Relaxed structures from a DFT study of the gas-phase ligand exchange AlH(CH3)2 + SiH2Cl2 → Al(CH3)2Cl + SiH3Cl

They can include metastable forms and fragments. Learned potentials proposed many of the starting structures.

The products' complex (1 Al, 2 C, 2 Cl, 9 H and 1 Si atoms, singlet), relaxed in ωB97X-D3(BJ):
15
pbc="F F F"
Al -0.128 -0.103 -0.864
C -1.615 -1.101 -1.619
H -1.56 -1.109 -2.722
H -1.617 -2.153 -1.288
H -2.587 -0.656 -1.347
C 1.706 -0.74 -0.741
H 2.303 -0.158 -0.018
H 2.214 -0.653 -1.717
H 1.754 -1.801 -0.443
H 1.355 1.64 1.747
Cl -0.778 -0.328 1.587
Si 0.037 1.446 2.373
H -0.924 2.534 2.133
H 0.163 1.145 3.816
Cl -0.323 2.036 -0.896

The reactants' complex (1 Al, 2 C, 2 Cl, 9 H and 1 Si atoms, singlet), relaxed in ωB97X-D3(BJ):
15
pbc="F F F"
Al 0.413 0.474 -0.268
C 2.112 0.664 0.676
H 2.031 1.363 1.526
H 2.893 1.065 0.006
H 2.484 -0.297 1.067
C -0.733 1.975 -0.763
H -0.853 2.69 0.069
H -0.302 2.54 -1.609
H -1.74 1.649 -1.072
H 0.217 -0.88 -1.132
Cl -0.991 -0.67 1.452
Si -1.203 -2.259 0.091
H 0.072 -2.964 -0.065
H -1.953 -1.808 -1.085
Cl -2.446 -3.544 1.108
